Relaxed structures from a DFT study of a free-standing (010) film of 6 cation layers cut from monoclinic (P21/c) Hf0.5Zr0.5O2; Hf and Zr in alternate planes, with 2 × (O added as a peroxide) on each face per 27 Å² cell

They can include metastable forms, forms that only their symmetry keeps from distorting, and reference structures, such as a clean host or a free molecule. Many lattices were held, and may come from another functional. Learned potentials proposed many of the starting structures, and made any amorphous part.

A film (6 Hf, 28 O and 6 Zr atoms), relaxed in r2SCAN+rVV10:
40
Lattice="5.1073 0 0 0.8419 5.2008 0 0 0 28.9" pbc="T T F"
O 3.098 0.431 7.012
O 4.904 2.094 7.035
O 0.943 3.045 7
O 2.787 4.69 7.029
Zr 1.461 1.281 8.143
Hf 4.428 3.866 8.16
O 5.917 5.155 9.017
O 2.933 2.579 9.068
O 5.496 2.643 9.613
O 3.407 5.147 9.596
Zr 4.011 1.225 10.52
Hf 1.857 3.914 10.502
O 0.628 0.574 11.429
O 3.171 2.748 11.701
O 3.155 0.21 12.14
O 0.789 3.329 12.152
Zr 1.688 1.56 12.941
Hf 4.311 3.787 13.378
O 5.05 1.841 14.009
O 2.706 2.788 14.398
O 2.281 0.163 14.518
O 5.489 4.424 14.877
Zr 3.888 1.189 15.53
Hf 2.111 4.152 15.964
O 0.41 0.739 16.712
O 3.513 2.774 16.819
O 2.756 0.097 17.203
O 0.997 3.217 17.451
Zr 1.444 1.345 18.369
Hf 4.413 3.837 18.414
O 5.067 0.048 19.281
O 2.967 2.596 19.33
O 3.355 5.182 19.838
O 5.484 2.597 19.883
Hf 1.873 3.907 20.724
Zr 4 1.29 20.787
O 0.549 0.441 21.898
O 2.329 2.147 21.879
O 3.48 3.09 21.9
O 5.351 4.692 21.876
